Relaxed structures from a DFT study of Sc at the Σ5 (210)[001] symmetric tilt grain boundary in fcc Cu

They can include metastable forms and reference structures, such as a clean host or a free molecule. Learned potentials proposed many of the starting structures, and made any amorphous part.

A periodic cell (Cu179Sc), relaxed in r2SCAN with the first 30 atoms held:
180
Lattice="10.727 0 0 3.5757 7.9954 0 0 0 24.6857" pbc="T T T"
Cu 2.682 3.903 0
Cu 6.257 3.903 0
Cu 9.833 3.903 0
Cu 4.47 7.901 0
Cu 8.045 7.901 0
Cu 11.621 7.901 0
Cu 4.47 2.358 1.133
Cu 8.045 2.358 1.133
Cu 11.621 2.358 1.133
Cu 6.257 6.355 1.133
Cu 9.833 6.355 1.133
Cu 13.409 6.355 1.133
Cu 2.682 0.771 1.672
Cu 6.257 0.771 1.672
Cu 9.833 0.771 1.672
Cu 4.47 4.769 1.672
Cu 8.045 4.769 1.672
Cu 11.621 4.769 1.672
Cu 2.682 0.771 23.013
Cu 6.257 0.771 23.013
Cu 9.833 0.771 23.013
Cu 4.47 4.769 23.013
Cu 8.045 4.769 23.013
Cu 11.621 4.769 23.013
Cu 4.47 2.358 23.553
Cu 8.045 2.358 23.553
Cu 11.621 2.358 23.553
Cu 6.257 6.355 23.553
Cu 9.833 6.355 23.553
Cu 13.409 6.355 23.553
Cu 2.681 3.187 2.557
Cu 6.26 3.189 2.558
Cu 9.833 3.187 2.56
Cu 4.468 7.182 2.559
Cu 8.046 7.184 2.56
Cu 11.623 7.183 2.558
Cu 0.889 1.534 3.394
Cu 4.472 1.538 3.392
Cu 8.049 1.535 3.395
Cu 2.68 5.529 3.398
Cu 6.26 5.531 3.4
Cu 9.833 5.532 3.396
Cu 4.47 3.939 4.149
Cu 6.252 7.936 4.141
Cu 9.841 7.936 4.144
Cu 13.407 7.933 4.148
Cu 8.049 3.938 4.156
Cu 11.618 3.937 4.153
Cu 2.675 2.331 4.948
Cu 6.265 2.33 4.953
Cu 9.833 2.326 4.965
Cu 4.465 6.321 4.957
Cu 8.049 6.327 4.959
Cu 11.623 6.32 4.958
Cu 4.471 0.713 5.74
Cu 0.883 0.711 5.764
Cu 8.054 0.71 5.771
Cu 2.677 4.703 5.778
Cu 6.261 4.703 5.771
Cu 9.835 4.704 5.774
Cu 4.47 3.102 6.538
Cu 6.25 7.092 6.527
Cu 9.844 7.094 6.537
Cu 13.407 7.094 6.546
Cu 8.053 3.093 6.558
Cu 11.613 3.096 6.559
Cu 2.687 1.49 7.318
Cu 6.256 1.485 7.329
Cu 8.049 5.468 7.349
Cu 9.828 1.486 7.38
Cu 4.474 5.468 7.358
Cu 11.614 5.474 7.364
Cu 4.474 7.878 8.146
Cu 8.045 7.859 8.099
Cu 2.671 3.858 8.182
Cu 6.274 3.863 8.176
Cu 9.829 3.857 8.208
Cu 11.616 7.866 8.174
Cu 4.475 2.296 8.9
Cu 11.627 2.272 8.949
Cu 6.261 6.277 8.894
Cu 9.82 6.269 8.912
Cu 13.422 6.254 8.894
Cu 8.033 2.27 8.954
Cu 2.747 0.643 9.671
Cu 6.183 0.622 9.691
Cu 9.836 0.588 9.759
Cu 4.489 4.604 9.764
Cu 11.609 4.646 9.786
Cu 8.041 4.664 9.772
Cu 4.495 7.017 10.58
Cu 11.635 6.99 10.633
Cu 8.013 7.108 10.623
Cu 2.63 3.094 10.713
Cu 6.323 3.092 10.723
Sc 9.822 2.946 11.129
Cu 1.062 1.289 11.162
Cu 7.879 1.264 11.164
Cu 4.465 1.547 11.178
Cu 2.734 5.503 11.184
Cu 6.25 5.525 11.198
Cu 9.79 5.589 11.213
Cu 9.852 0.108 12.306
Cu 4.482 4.05 12.338
Cu 2.768 0.01 12.356
Cu 6.141 0.022 12.364
Cu 11.717 4.31 12.447
Cu 7.933 4.269 12.47
Cu 0.884 1.824 13.377
Cu 8.053 1.798 13.381
Cu 4.459 1.689 13.454
Cu 6.173 5.735 13.485
Cu 9.825 5.722 13.486
Cu 2.763 5.768 13.46
Cu 2.707 3.325 14.04
Cu 11.634 7.327 13.974
Cu 4.472 7.388 14.028
Cu 6.222 3.3 14.056
Cu 9.83 3.359 14.051
Cu 8.019 7.275 14.09
Cu 2.663 0.89 14.891
Cu 6.273 0.859 14.874
Cu 9.826 0.903 14.856
Cu 4.46 4.869 14.94
Cu 8.01 4.879 14.94
Cu 11.654 4.903 14.921
Cu 4.466 2.483 15.74
Cu 8.039 2.496 15.718
Cu 11.619 2.509 15.718
Cu 13.418 6.52 15.738
Cu 6.23 6.507 15.763
Cu 9.842 6.499 15.753
Cu 0.881 0.092 16.498
Cu 4.465 0.073 16.506
Cu 8.053 0.077 16.479
Cu 2.683 4.07 16.512
Cu 6.246 4.067 16.518
Cu 9.833 4.08 16.506
Cu 2.674 1.662 17.305
Cu 6.261 1.654 17.295
Cu 9.829 1.669 17.29
Cu 4.46 5.667 17.327
Cu 8.04 5.668 17.32
Cu 11.628 5.665 17.318
Cu 4.468 3.249 18.127
Cu 8.044 3.255 18.117
Cu 11.617 3.255 18.12
Cu 6.249 7.259 18.135
Cu 9.839 7.256 18.127
Cu 13.405 7.259 18.128
Cu 0.887 0.846 18.901
Cu 4.47 0.843 18.898
Cu 8.046 0.844 18.893
Cu 2.679 4.839 18.908
Cu 6.255 4.841 18.905
Cu 9.832 4.843 18.904
Cu 2.678 2.434 19.715
Cu 6.26 2.433 19.71
Cu 9.83 2.436 19.71
Cu 4.465 6.436 19.725
Cu 8.045 6.437 19.719
Cu 11.621 6.435 19.722
Cu 2.681 0.029 20.532
Cu 6.258 0.027 20.529
Cu 9.83 0.026 20.531
Cu 4.47 4.021 20.53
Cu 8.045 4.022 20.526
Cu 11.618 4.021 20.528
Cu 0.891 1.595 21.281
Cu 4.471 1.594 21.28
Cu 8.046 1.595 21.279
Cu 2.681 5.591 21.283
Cu 6.258 5.593 21.281
Cu 9.832 5.593 21.282
Cu 2.681 3.221 22.124
Cu 6.258 3.221 22.122
Cu 9.832 3.222 22.124
Cu 4.469 7.221 22.128
Cu 8.046 7.219 22.126
Cu 11.62 7.22 22.128

A periodic cell (Cu179Sc), relaxed in r2SCAN with the first 30 atoms held:
180
Lattice="10.727 0 0 3.5757 7.9954 0 0 0 24.6857" pbc="T T T"
Cu 2.682 3.903 0
Cu 6.257 3.903 0
Cu 9.833 3.903 0
Cu 4.47 7.901 0
Cu 8.045 7.901 0
Cu 11.621 7.901 0
Cu 4.47 2.358 1.133
Cu 8.045 2.358 1.133
Cu 11.621 2.358 1.133
Cu 6.257 6.355 1.133
Cu 9.833 6.355 1.133
Cu 13.409 6.355 1.133
Cu 2.682 0.771 1.672
Cu 6.257 0.771 1.672
Cu 9.833 0.771 1.672
Cu 4.47 4.769 1.672
Cu 8.045 4.769 1.672
Cu 11.621 4.769 1.672
Cu 2.682 0.771 23.013
Cu 6.257 0.771 23.013
Cu 9.833 0.771 23.013
Cu 4.47 4.769 23.013
Cu 8.045 4.769 23.013
Cu 11.621 4.769 23.013
Cu 4.47 2.358 23.553
Cu 8.045 2.358 23.553
Cu 11.621 2.358 23.553
Cu 6.257 6.355 23.553
Cu 9.833 6.355 23.553
Cu 13.409 6.355 23.553
Cu 2.682 3.204 2.551
Cu 6.258 3.204 2.553
Cu 9.833 3.204 2.554
Cu 4.47 7.199 2.556
Cu 8.045 7.2 2.556
Cu 11.621 7.201 2.555
Cu 0.893 1.561 3.392
Cu 4.471 1.562 3.394
Cu 8.044 1.562 3.393
Cu 2.682 5.558 3.397
Cu 6.256 5.559 3.398
Cu 9.834 5.56 3.396
Cu 4.47 3.976 4.145
Cu 8.043 3.978 4.144
Cu 11.621 3.975 4.144
Cu 6.256 7.973 4.145
Cu 9.834 7.974 4.144
Cu 13.407 7.973 4.144
Cu 2.682 2.377 4.942
Cu 9.831 2.377 4.949
Cu 6.258 2.38 4.952
Cu 4.466 6.372 4.957
Cu 8.044 6.373 4.955
Cu 11.622 6.371 4.954
Cu 0.888 0.769 5.757
Cu 4.473 0.771 5.758
Cu 8.045 0.77 5.759
Cu 2.685 4.759 5.771
Cu 6.253 4.769 5.77
Cu 9.831 4.763 5.763
Cu 4.469 3.167 6.542
Cu 8.043 3.174 6.537
Cu 11.621 3.164 6.536
Cu 6.254 7.167 6.541
Cu 9.838 7.162 6.534
Cu 13.404 7.159 6.538
Cu 2.68 1.57 7.326
Cu 6.266 1.567 7.345
Cu 9.824 1.567 7.341
Cu 11.623 5.541 7.344
Cu 4.464 5.556 7.366
Cu 8.044 5.566 7.352
Cu 11.624 7.95 8.144
Cu 4.451 7.965 8.133
Cu 8.057 7.968 8.134
Cu 2.677 3.943 8.184
Cu 6.258 3.967 8.163
Cu 9.834 3.957 8.158
Cu 4.48 2.375 8.912
Cu 8.047 2.381 8.918
Cu 11.605 2.377 8.913
Cu 13.377 6.349 8.911
Cu 6.246 6.394 8.922
Cu 9.869 6.361 8.902
Cu 6.295 0.729 9.734
Cu 9.798 0.734 9.729
Cu 2.675 0.781 9.708
Cu 8.05 4.769 9.734
Cu 4.461 4.71 9.77
Cu 11.618 4.719 9.785
Cu 4.417 7.16 10.532
Cu 8.084 7.179 10.532
Cu 6.315 3.182 10.607
Cu 9.776 3.209 10.627
Cu 2.677 3.128 10.719
Cu 11.629 7.158 10.674
Cu 0.786 1.618 11.182
Cu 4.566 1.618 11.182
Cu 8.052 1.569 11.21
Cu 2.69 5.556 11.206
Cu 6.256 5.564 11.188
Cu 9.819 5.598 11.205
Cu 6.218 0.011 12.341
Sc 2.67 0.093 12.342
Cu 4.52 4.011 12.342
Cu 8.032 4.042 12.342
Cu 11.578 4.029 12.341
Cu 13.455 7.99 12.343
Cu 0.788 1.619 13.504
Cu 4.564 1.622 13.503
Cu 8.051 1.571 13.475
Cu 2.689 5.559 13.478
Cu 6.258 5.564 13.498
Cu 9.819 5.599 13.48
Cu 2.677 3.13 13.966
Cu 11.628 7.159 14.008
Cu 6.314 3.184 14.078
Cu 9.776 3.21 14.056
Cu 4.418 7.162 14.152
Cu 8.083 7.18 14.15
Cu 4.46 4.712 14.915
Cu 11.618 4.721 14.899
Cu 6.294 0.731 14.951
Cu 9.798 0.735 14.954
Cu 2.675 0.782 14.978
Cu 8.05 4.771 14.95
Cu 4.479 2.378 15.773
Cu 8.047 2.384 15.767
Cu 11.605 2.38 15.772
Cu 6.247 6.395 15.764
Cu 9.869 6.364 15.783
Cu 13.377 6.351 15.773
Cu 2.675 3.944 16.502
Cu 6.258 3.967 16.522
Cu 9.835 3.959 16.525
Cu 11.624 7.951 16.539
Cu 4.451 7.967 16.551
Cu 8.056 7.969 16.55
Cu 6.266 1.568 17.34
Cu 9.823 1.568 17.343
Cu 11.623 5.542 17.341
Cu 4.463 5.558 17.319
Cu 8.045 5.568 17.333
Cu 2.679 1.571 17.358
Cu 4.47 3.169 18.144
Cu 8.043 3.176 18.148
Cu 11.62 3.165 18.15
Cu 6.254 7.169 18.144
Cu 13.404 7.16 18.148
Cu 9.838 7.164 18.151
Cu 0.889 0.77 18.928
Cu 4.472 0.771 18.927
Cu 8.045 0.77 18.925
Cu 2.686 4.759 18.915
Cu 6.253 4.77 18.914
Cu 9.83 4.764 18.922
Cu 2.681 2.377 19.743
Cu 6.258 2.38 19.733
Cu 9.83 2.377 19.737
Cu 4.467 6.372 19.727
Cu 8.044 6.374 19.73
Cu 11.622 6.37 19.732
Cu 4.471 3.976 20.541
Cu 8.043 3.978 20.541
Cu 11.621 3.975 20.542
Cu 6.257 7.973 20.541
Cu 9.834 7.974 20.542
Cu 13.408 7.973 20.541
Cu 0.893 1.56 21.294
Cu 4.472 1.561 21.292
Cu 8.044 1.561 21.292
Cu 2.682 5.557 21.288
Cu 6.256 5.559 21.288
Cu 9.833 5.559 21.289
Cu 2.682 3.204 22.134
Cu 6.257 3.203 22.131
Cu 9.832 3.204 22.131
Cu 4.469 7.199 22.129
Cu 8.045 7.2 22.13
Cu 11.622 7.199 22.131

A periodic cell (Cu180Sc), relaxed in r2SCAN with the first 30 atoms held:
181
Lattice="10.727 0 0 3.5757 7.9954 0 0 0 24.6857" pbc="T T T"
Cu 2.682 3.903 0
Cu 6.257 3.903 0
Cu 9.833 3.903 0
Cu 4.47 7.901 0
Cu 8.045 7.901 0
Cu 11.621 7.901 0
Cu 4.47 2.358 1.133
Cu 8.045 2.358 1.133
Cu 11.621 2.358 1.133
Cu 6.257 6.355 1.133
Cu 9.833 6.355 1.133
Cu 13.409 6.355 1.133
Cu 2.682 0.771 1.672
Cu 6.257 0.771 1.672
Cu 9.833 0.771 1.672
Cu 4.47 4.769 1.672
Cu 8.045 4.769 1.672
Cu 11.621 4.769 1.672
Cu 2.682 0.771 23.013
Cu 6.257 0.771 23.013
Cu 9.833 0.771 23.013
Cu 4.47 4.769 23.013
Cu 8.045 4.769 23.013
Cu 11.621 4.769 23.013
Cu 4.47 2.358 23.553
Cu 8.045 2.358 23.553
Cu 11.621 2.358 23.553
Cu 6.257 6.355 23.553
Cu 9.833 6.355 23.553
Cu 13.409 6.355 23.553
Cu 2.682 3.203 2.548
Cu 6.259 3.204 2.544
Cu 9.832 3.204 2.545
Cu 4.471 7.199 2.548
Cu 11.62 7.197 2.548
Cu 8.045 7.196 2.552
Cu 0.892 1.56 3.384
Cu 4.47 1.559 3.381
Cu 8.046 1.556 3.382
Cu 2.684 5.554 3.387
Cu 6.26 5.554 3.393
Cu 9.827 5.553 3.392
Cu 4.475 3.969 4.136
Cu 8.045 3.97 4.138
Cu 11.615 3.972 4.132
Cu 6.257 7.968 4.132
Cu 9.833 7.966 4.131
Cu 13.409 7.967 4.127
Cu 2.68 2.372 4.933
Cu 6.264 2.371 4.926
Cu 9.826 2.373 4.933
Cu 4.473 6.363 4.937
Cu 11.618 6.364 4.935
Cu 8.043 6.362 4.955
Cu 0.888 0.762 5.734
Cu 4.47 0.765 5.725
Cu 8.049 0.762 5.736
Cu 2.679 4.75 5.739
Cu 6.269 4.747 5.767
Cu 9.822 4.759 5.764
Cu 4.482 3.146 6.522
Cu 8.045 3.161 6.536
Cu 11.606 3.162 6.514
Cu 6.251 7.145 6.513
Cu 9.837 7.155 6.52
Cu 13.41 7.152 6.505
Cu 2.67 1.549 7.302
Cu 6.269 1.564 7.306
Cu 9.834 1.563 7.318
Cu 4.469 5.522 7.309
Cu 11.623 5.552 7.32
Cu 8.04 5.541 7.382
Cu 2.681 3.918 8.102
Cu 4.463 7.932 8.097
Cu 8.034 7.96 8.061
Cu 11.64 7.961 8.107
Cu 6.259 3.929 8.194
Cu 9.826 3.961 8.163
Cu 4.456 2.333 8.894
Cu 8.06 2.381 8.916
Cu 11.62 2.354 8.886
Cu 6.199 6.329 8.883
Cu 13.445 6.337 8.865
Cu 9.85 6.375 8.9
Cu 2.625 0.727 9.679
Cu 9.88 0.724 9.687
Cu 6.273 0.767 9.679
Cu 4.41 4.667 9.713
Cu 11.672 4.73 9.675
Cu 8.033 4.719 9.85
Cu 7.994 7.212 10.356
Cu 11.704 7.158 10.493
Cu 9.915 3.142 10.576
Cu 2.62 3.159 10.584
Cu 4.431 7.156 10.6
Cu 6.242 3.075 10.709
Cu 0.907 1.531 11.206
Cu 8.166 1.539 11.167
Cu 4.347 1.579 11.177
Cu 6.075 5.49 11.168
Cu 9.994 5.509 11.161
Cu 2.674 5.554 11.198
Sc 6.26 0.063 12.342
Cu 8.143 3.703 12.344
Cu 4.366 3.928 12.342
Cu 11.666 3.946 12.344
Cu 8.015 6.037 12.34
Cu 6.272 7.932 12.342
Cu 13.393 7.954 12.341
Cu 0.905 1.531 13.48
Cu 8.164 1.539 13.52
Cu 4.348 1.578 13.509
Cu 6.075 5.492 13.516
Cu 9.991 5.507 13.525
Cu 2.674 5.553 13.487
Cu 6.241 3.076 13.977
Cu 9.913 3.14 14.11
Cu 2.62 3.159 14.099
Cu 4.43 7.155 14.082
Cu 11.702 7.155 14.189
Cu 7.994 7.21 14.326
Cu 8.031 4.718 14.839
Cu 2.625 0.726 15.004
Cu 9.878 0.723 14.997
Cu 6.273 0.766 15.007
Cu 4.411 4.667 14.97
Cu 11.672 4.729 15.009
Cu 4.456 2.333 15.792
Cu 8.059 2.382 15.77
Cu 11.62 2.355 15.8
Cu 6.199 6.329 15.801
Cu 13.445 6.338 15.819
Cu 9.85 6.373 15.787
Cu 6.257 3.928 16.493
Cu 9.826 3.961 16.521
Cu 2.681 3.918 16.582
Cu 4.463 7.932 16.586
Cu 8.034 7.96 16.623
Cu 11.64 7.961 16.577
Cu 8.039 5.542 17.303
Cu 2.669 1.549 17.383
Cu 6.268 1.563 17.379
Cu 9.834 1.563 17.366
Cu 4.469 5.521 17.376
Cu 11.624 5.552 17.366
Cu 8.046 3.161 18.148
Cu 4.481 3.146 18.164
Cu 11.606 3.163 18.171
Cu 6.251 7.144 18.172
Cu 9.837 7.156 18.165
Cu 13.409 7.152 18.18
Cu 8.049 0.762 18.948
Cu 2.679 4.75 18.946
Cu 6.269 4.745 18.919
Cu 9.821 4.759 18.921
Cu 0.888 0.761 18.95
Cu 4.471 0.764 18.96
Cu 4.472 6.361 19.749
Cu 8.044 6.362 19.729
Cu 11.618 6.364 19.749
Cu 2.679 2.371 19.753
Cu 6.264 2.37 19.759
Cu 9.827 2.373 19.751
Cu 4.475 3.968 20.549
Cu 8.046 3.969 20.548
Cu 11.615 3.973 20.553
Cu 6.258 7.967 20.554
Cu 9.834 7.966 20.554
Cu 13.408 7.967 20.558
Cu 0.892 1.559 21.301
Cu 4.471 1.558 21.305
Cu 8.047 1.555 21.304
Cu 2.683 5.553 21.299
Cu 6.261 5.553 21.292
Cu 9.828 5.553 21.293
Cu 2.682 3.203 22.137
Cu 6.259 3.204 22.141
Cu 9.832 3.202 22.14
Cu 4.471 7.198 22.138
Cu 8.045 7.196 22.133
Cu 11.619 7.197 22.139

A periodic cell (Cu179Sc), relaxed in r2SCAN with the first 30 atoms held:
180
Lattice="10.727 0 0 3.5757 7.9954 0 0 0 24.6857" pbc="T T T"
Cu 2.682 3.903 0
Cu 6.257 3.903 0
Cu 9.833 3.903 0
Cu 4.47 7.901 0
Cu 8.045 7.901 0
Cu 11.621 7.901 0
Cu 4.47 2.358 1.133
Cu 8.045 2.358 1.133
Cu 11.621 2.358 1.133
Cu 6.257 6.355 1.133
Cu 9.833 6.355 1.133
Cu 13.409 6.355 1.133
Cu 2.682 0.771 1.672
Cu 6.257 0.771 1.672
Cu 9.833 0.771 1.672
Cu 4.47 4.769 1.672
Cu 8.045 4.769 1.672
Cu 11.621 4.769 1.672
Cu 2.682 0.771 23.013
Cu 6.257 0.771 23.013
Cu 9.833 0.771 23.013
Cu 4.47 4.769 23.013
Cu 8.045 4.769 23.013
Cu 11.621 4.769 23.013
Cu 4.47 2.358 23.553
Cu 8.045 2.358 23.553
Cu 11.621 2.358 23.553
Cu 6.257 6.355 23.553
Cu 9.833 6.355 23.553
Cu 13.409 6.355 23.553
Cu 2.682 3.207 2.548
Cu 6.257 3.208 2.557
Cu 9.834 3.205 2.556
Cu 4.469 7.202 2.558
Cu 8.044 7.201 2.559
Cu 11.622 7.203 2.555
Cu 0.892 1.564 3.397
Cu 4.47 1.564 3.395
Cu 8.045 1.567 3.395
Cu 2.687 5.56 3.398
Cu 6.252 5.565 3.4
Cu 9.832 5.562 3.394
Cu 8.043 3.986 4.144
Cu 11.623 3.98 4.148
Cu 9.835 7.978 4.145
Cu 13.407 7.977 4.149
Cu 4.467 3.979 4.152
Cu 6.255 7.978 4.154
Cu 2.68 2.386 4.939
Cu 11.624 6.372 4.945
Cu 6.258 2.384 4.953
Cu 9.831 2.384 4.953
Cu 4.466 6.379 4.967
Cu 8.043 6.383 4.958
Cu 0.883 0.779 5.767
Cu 4.475 0.778 5.763
Cu 8.046 0.78 5.764
Cu 2.677 4.764 5.782
Cu 6.253 4.78 5.772
Cu 9.838 4.772 5.762
Cu 4.471 3.177 6.548
Cu 8.046 3.181 6.535
Cu 11.617 3.175 6.549
Cu 9.861 7.165 6.529
Cu 13.386 7.163 6.537
Cu 6.248 7.186 6.559
Cu 2.684 1.585 7.331
Cu 6.265 1.574 7.348
Cu 8.058 5.587 7.341
Cu 9.819 1.578 7.354
Cu 4.444 5.554 7.371
Cu 11.626 5.568 7.365
Cu 6.282 3.98 8.147
Cu 9.81 4.002 8.147
Cu 4.421 7.951 8.147
Cu 8.091 7.956 8.14
Cu 2.68 3.944 8.207
Cu 11.619 7.982 8.167
Cu 8.043 2.418 8.926
Cu 11.563 2.417 8.932
Cu 4.527 2.451 8.943
Cu 6.248 6.331 8.888
Cu 9.846 6.402 8.946
Cu 13.393 6.388 8.949
Cu 6.252 0.79 9.76
Cu 9.82 0.769 9.771
Cu 4.448 4.797 9.815
Cu 8.066 4.83 9.773
Cu 11.615 4.752 9.75
Sc 2.695 0.747 9.889
Cu 9.782 3.242 10.614
Cu 6.312 3.314 10.632
Cu 11.599 7.239 10.638
Cu 2.677 3.253 10.755
Cu 4.353 7.178 10.797
Cu 8.179 7.196 10.815
Cu 8.026 1.645 11.219
Cu 2.57 5.628 11.248
Cu 9.917 5.583 11.241
Cu 6.272 5.731 11.206
Cu 4.633 1.734 11.293
Cu 11.475 1.686 11.286
Cu 6.316 0.067 12.403
Cu 9.771 0.07 12.394
Cu 11.598 4.02 12.387
Cu 4.48 4.113 12.351
Cu 8.057 4.071 12.35
Cu 2.679 0.013 12.483
Cu 4.444 1.55 13.529
Cu 0.914 1.558 13.532
Cu 8.046 1.601 13.496
Cu 2.671 5.577 13.506
Cu 6.264 5.568 13.482
Cu 9.838 5.574 13.504
Cu 2.688 3.168 14.031
Cu 6.243 3.163 14.01
Cu 9.838 3.16 14.042
Cu 4.452 7.152 14.056
Cu 8.063 7.15 14.057
Cu 11.618 7.171 14.067
Cu 6.263 0.748 14.94
Cu 9.825 0.739 14.94
Cu 4.471 4.731 14.922
Cu 8.042 4.724 14.921
Cu 11.62 4.728 14.937
Cu 2.68 0.733 14.981
Cu 4.471 2.381 15.776
Cu 8.041 2.377 15.769
Cu 11.619 2.377 15.782
Cu 6.256 6.367 15.759
Cu 9.836 6.373 15.771
Cu 13.404 6.373 15.773
Cu 2.684 3.957 16.518
Cu 6.258 3.956 16.515
Cu 9.828 3.958 16.52
Cu 4.462 7.953 16.529
Cu 8.052 7.954 16.525
Cu 11.619 7.957 16.532
Cu 2.683 1.565 17.347
Cu 6.257 1.562 17.338
Cu 9.83 1.563 17.336
Cu 4.47 5.556 17.327
Cu 8.044 5.558 17.326
Cu 11.62 5.557 17.333
Cu 4.472 3.169 18.146
Cu 8.043 3.169 18.144
Cu 11.619 3.17 18.146
Cu 6.258 7.165 18.138
Cu 9.833 7.163 18.147
Cu 13.407 7.165 18.147
Cu 0.893 0.768 18.919
Cu 4.47 0.767 18.919
Cu 8.045 0.768 18.922
Cu 2.683 4.765 18.915
Cu 6.258 4.765 18.913
Cu 9.831 4.765 18.917
Cu 2.681 2.378 19.734
Cu 6.258 2.376 19.732
Cu 9.832 2.376 19.731
Cu 4.471 6.373 19.727
Cu 8.044 6.372 19.728
Cu 11.62 6.371 19.731
Cu 4.471 3.977 20.539
Cu 8.045 3.976 20.539
Cu 11.621 3.977 20.541
Cu 6.258 7.974 20.538
Cu 9.833 7.973 20.539
Cu 13.409 7.974 20.54
Cu 0.894 1.56 21.289
Cu 4.471 1.56 21.29
Cu 8.045 1.56 21.291
Cu 2.684 5.557 21.289
Cu 6.258 5.559 21.288
Cu 9.832 5.558 21.289
Cu 2.683 3.203 22.13
Cu 6.258 3.203 22.129
Cu 9.832 3.202 22.129
Cu 4.47 7.2 22.128
Cu 8.045 7.199 22.128
Cu 11.621 7.199 22.129

A periodic cell (Cu179Sc), relaxed in r2SCAN with the first 30 atoms held:
180
Lattice="10.727 0 0 3.5757 7.9954 0 0 0 24.6857" pbc="T T T"
Cu 2.682 3.903 0
Cu 6.257 3.903 0
Cu 9.833 3.903 0
Cu 4.47 7.901 0
Cu 8.045 7.901 0
Cu 11.621 7.901 0
Cu 4.47 2.358 1.133
Cu 8.045 2.358 1.133
Cu 11.621 2.358 1.133
Cu 6.257 6.355 1.133
Cu 9.833 6.355 1.133
Cu 13.409 6.355 1.133
Cu 2.682 0.771 1.672
Cu 6.257 0.771 1.672
Cu 9.833 0.771 1.672
Cu 4.47 4.769 1.672
Cu 8.045 4.769 1.672
Cu 11.621 4.769 1.672
Cu 2.682 0.771 23.013
Cu 6.257 0.771 23.013
Cu 9.833 0.771 23.013
Cu 4.47 4.769 23.013
Cu 8.045 4.769 23.013
Cu 11.621 4.769 23.013
Cu 4.47 2.358 23.553
Cu 8.045 2.358 23.553
Cu 11.621 2.358 23.553
Cu 6.257 6.355 23.553
Cu 9.833 6.355 23.553
Cu 13.409 6.355 23.553
Cu 2.683 3.215 2.559
Cu 6.257 3.216 2.558
Cu 9.833 3.215 2.558
Cu 4.468 7.215 2.557
Cu 8.046 7.216 2.557
Cu 11.621 7.214 2.557
Cu 0.892 1.584 3.401
Cu 4.471 1.585 3.402
Cu 8.045 1.584 3.403
Cu 2.683 5.583 3.399
Cu 6.256 5.584 3.397
Cu 9.833 5.584 3.399
Cu 8.045 4.008 4.149
Cu 11.619 4.009 4.144
Cu 2.681 0.012 4.151
Cu 6.26 0.01 4.153
Cu 9.83 0.01 4.153
Cu 4.47 4.009 4.151
Cu 2.682 2.417 4.962
Cu 6.259 2.415 4.964
Cu 9.829 2.416 4.966
Cu 4.467 6.42 4.959
Cu 8.043 6.417 4.955
Cu 11.624 6.412 4.961
Cu 0.889 0.822 5.779
Cu 4.472 0.819 5.777
Cu 8.045 0.815 5.785
Cu 2.681 4.817 5.77
Cu 6.256 4.822 5.766
Cu 9.83 4.821 5.77
Cu 4.474 3.225 6.547
Cu 8.041 3.226 6.547
Cu 11.618 3.234 6.535
Cu 6.254 7.234 6.55
Cu 9.835 7.219 6.547
Cu 13.408 7.225 6.56
Cu 2.681 1.64 7.363
Cu 6.262 1.621 7.373
Cu 9.825 1.632 7.372
Cu 4.474 5.635 7.352
Cu 8.036 5.635 7.352
Cu 11.62 5.628 7.372
Cu 4.479 0.04 8.164
Cu 8.038 0.025 8.189
Cu 0.887 0.056 8.181
Cu 2.69 4.048 8.154
Cu 6.26 4.032 8.156
Cu 9.819 4.047 8.152
Cu 4.49 2.45 8.929
Cu 8.03 2.45 8.936
Cu 11.612 2.479 8.928
Cu 6.252 6.489 8.927
Cu 9.825 6.458 8.933
Cu 13.416 6.455 8.94
Cu 4.531 4.856 9.73
Cu 7.982 4.87 9.735
Cu 6.254 0.814 9.812
Cu 9.848 0.826 9.785
Cu 2.666 0.865 9.763
Cu 11.616 4.835 9.792
Cu 2.781 3.372 10.565
Cu 9.733 3.372 10.566
Cu 7.992 7.286 10.634
Cu 6.26 3.238 10.662
Cu 11.628 7.24 10.681
Cu 4.506 7.282 10.657
Cu 4.418 1.68 11.23
Cu 8.093 1.659 11.223
Cu 2.762 5.707 11.225
Cu 6.249 5.655 11.241
Cu 9.748 5.738 11.217
Sc 0.897 1.886 11.505
Cu 6.228 0.086 12.349
Cu 8.05 4.018 12.341
Cu 11.596 4.437 12.302
Cu 4.477 4.041 12.357
Cu 6.3 7.944 12.423
Cu 13.384 7.947 12.416
Cu 4.44 1.548 13.5
Cu 8.066 1.524 13.491
Cu 2.691 5.502 13.511
Cu 6.316 5.459 13.509
Cu 9.76 5.524 13.495
Cu 0.885 1.246 13.775
Cu 2.549 3.07 13.915
Cu 9.941 3.07 13.908
Cu 6.268 3.078 14.022
Cu 11.57 7.079 14.014
Cu 4.507 6.949 14.062
Cu 8.056 7.111 14.075
Cu 6.256 0.683 14.924
Cu 4.464 4.603 14.916
Cu 8.069 4.625 14.941
Cu 11.594 4.687 14.922
Cu 9.739 0.627 14.99
Cu 2.76 0.65 15.004
Cu 4.471 2.307 15.78
Cu 8.046 2.307 15.769
Cu 11.612 2.354 15.821
Cu 6.275 6.284 15.778
Cu 9.823 6.303 15.777
Cu 13.397 6.289 15.774
Cu 2.679 3.895 16.509
Cu 6.261 3.886 16.52
Cu 9.826 3.893 16.526
Cu 4.467 7.9 16.502
Cu 11.586 7.881 16.544
Cu 8.072 7.888 16.557
Cu 6.259 1.508 17.344
Cu 9.824 1.506 17.346
Cu 4.471 5.501 17.318
Cu 8.046 5.494 17.342
Cu 11.615 5.491 17.336
Cu 2.683 1.513 17.352
Cu 4.469 3.123 18.145
Cu 6.255 7.119 18.139
Cu 13.407 7.115 18.135
Cu 8.043 3.115 18.15
Cu 11.619 3.124 18.166
Cu 9.832 7.108 18.162
Cu 0.891 0.724 18.919
Cu 4.47 0.728 18.93
Cu 8.043 0.725 18.929
Cu 2.686 4.724 18.914
Cu 6.254 4.725 18.915
Cu 9.829 4.719 18.927
Cu 2.683 2.344 19.738
Cu 6.256 2.344 19.736
Cu 9.831 2.339 19.739
Cu 4.469 6.338 19.72
Cu 8.04 6.338 19.733
Cu 11.625 6.334 19.73
Cu 8.042 3.95 20.542
Cu 4.471 3.95 20.54
Cu 11.623 3.952 20.545
Cu 6.255 7.948 20.537
Cu 9.833 7.947 20.545
Cu 13.409 7.945 20.537
Cu 0.894 1.541 21.293
Cu 4.47 1.542 21.295
Cu 8.044 1.541 21.295
Cu 2.687 5.539 21.288
Cu 6.254 5.54 21.289
Cu 9.832 5.54 21.291
Cu 2.683 3.193 22.132
Cu 6.257 3.192 22.131
Cu 9.833 3.192 22.13
Cu 4.47 7.189 22.126
Cu 8.044 7.188 22.128
Cu 11.622 7.186 22.128
